Relaxed structures: InAs/In0.5Al0.5As0.75Sb0.25 on AlSb(001)

Each layer is strained to the substrate's lattice, and an alloy is one quasirandom cell.

Bulk In0.5Al0.5As0.75Sb0.25, strained in its (001) plane (8 Al, 12 As, 8 In and 4 Sb atoms), relaxed in r2SCAN+rVV10:
32
Lattice="8.7186 0 0 0 8.7186 0 0 0 11.5816" pbc="T T T"
In 4.302 8.686 0.741
In 0.087 0.056 0.803
Al 4.356 4.375 0.811
In 8.711 4.321 0.88
As 2.301 4.46 2.209
As 6.411 4.348 2.301
As 2.206 8.617 2.329
Sb 6.538 0.016 2.415
In 2.225 2.217 3.643
Al 2.213 6.498 3.627
Al 6.506 6.404 3.734
Al 6.493 2.32 3.766
As 0.041 6.409 4.926
As 8.654 2.299 5.035
As 4.314 6.519 5.036
As 4.423 2.198 5.141
Al 0.094 4.384 6.38
Al 4.271 4.369 6.377
In 0.045 8.683 6.389
Al 4.286 8.709 6.358
As 2.195 4.339 7.707
As 2.297 0.023 7.813
Sb 6.529 4.438 7.817
Sb 6.411 8.645 7.941
In 2.305 6.494 9.243
In 2.229 2.233 9.335
In 6.513 2.225 9.527
Al 6.383 6.494 9.456
Sb 8.67 6.528 10.768
As 0.065 2.207 10.889
As 4.395 6.404 10.906
As 4.31 2.298 11.004

A superlattice of the two layers (12 Al, 43 As, 36 In and 5 Sb atoms), relaxed in r2SCAN:
96
Lattice="8.7186 0 0 0 8.7186 0 0 0 35.3752" pbc="T T T"
In 8.698 8.695 0.634
In 0.011 4.382 0.72
In 4.388 8.685 0.696
In 4.359 4.394 0.752
As 2.176 4.366 2.233
As 6.553 4.382 2.231
As 2.168 8.714 2.155
As 6.559 8.696 2.205
In 2.178 2.162 3.698
In 6.548 2.175 3.698
In 6.551 6.544 3.743
In 2.175 6.559 3.709
As 0.004 2.175 5.213
As 4.362 2.174 5.203
As 0.012 6.545 5.236
As 4.354 6.546 5.22
In 0.004 0.006 6.731
In 4.36 0.004 6.725
In 0.006 4.355 6.725
In 4.358 4.356 6.718
As 2.183 0.002 8.232
As 6.54 0.001 8.226
As 2.182 4.358 8.236
As 6.541 4.359 8.229
In 2.179 2.176 9.739
In 6.542 2.175 9.735
In 2.178 6.543 9.741
In 6.543 6.545 9.735
As 0 2.164 11.247
As 4.362 2.172 11.234
As 4.363 6.548 11.238
As 8.717 6.553 11.255
In 4.368 4.356 12.722
In 8.712 4.354 12.73
In 0.004 0.004 12.791
In 4.355 0.003 12.755
As 6.536 4.347 14.234
As 2.185 4.355 14.207
As 2.199 0.003 14.299
As 6.519 0.011 14.283
In 6.515 6.519 15.741
In 2.205 2.224 15.764
In 6.511 2.199 15.788
In 2.201 6.494 15.752
As 0.01 2.2 17.245
As 8.711 6.518 17.203
As 4.346 2.294 17.34
As 4.366 6.417 17.293
Al 4.366 4.377 18.737
In 0.057 8.699 18.68
In 4.305 8.695 18.686
In 8.691 4.378 18.754
As 2.283 4.459 20.104
As 6.416 4.363 20.221
As 2.176 8.612 20.228
Sb 6.544 0.003 20.345
In 2.197 2.214 21.547
Al 2.206 6.495 21.537
Al 6.504 2.322 21.676
Al 6.5 6.402 21.669
As 0.04 6.408 22.854
As 4.414 2.198 23.035
As 8.646 2.301 22.968
As 4.304 6.517 22.958
Al 0.091 4.386 24.308
Al 4.266 4.363 24.293
In 0.041 8.681 24.322
Al 4.282 8.713 24.277
As 2.194 4.337 25.632
As 2.299 0.025 25.74
Sb 6.522 4.437 25.744
Sb 6.401 8.645 25.874
In 2.307 6.491 27.17
In 2.231 2.235 27.267
Al 6.377 6.491 27.391
In 6.51 2.228 27.465
Sb 8.672 6.529 28.7
As 0.069 2.207 28.824
As 4.39 6.397 28.845
As 4.305 2.307 28.948
In 0.096 0.056 30.324
In 4.296 8.686 30.255
In 0.006 4.323 30.399
Al 4.354 4.378 30.354
As 6.43 4.348 31.825
As 2.295 4.462 31.771
Sb 6.534 0.019 31.915
As 2.212 8.615 31.864
In 2.227 2.206 33.203
Al 6.526 6.415 33.242
Al 2.205 6.509 33.192
Al 6.505 2.312 33.281
As 0.016 6.493 34.481
As 4.355 6.513 34.528
As 8.639 2.221 34.568
As 4.454 2.207 34.656
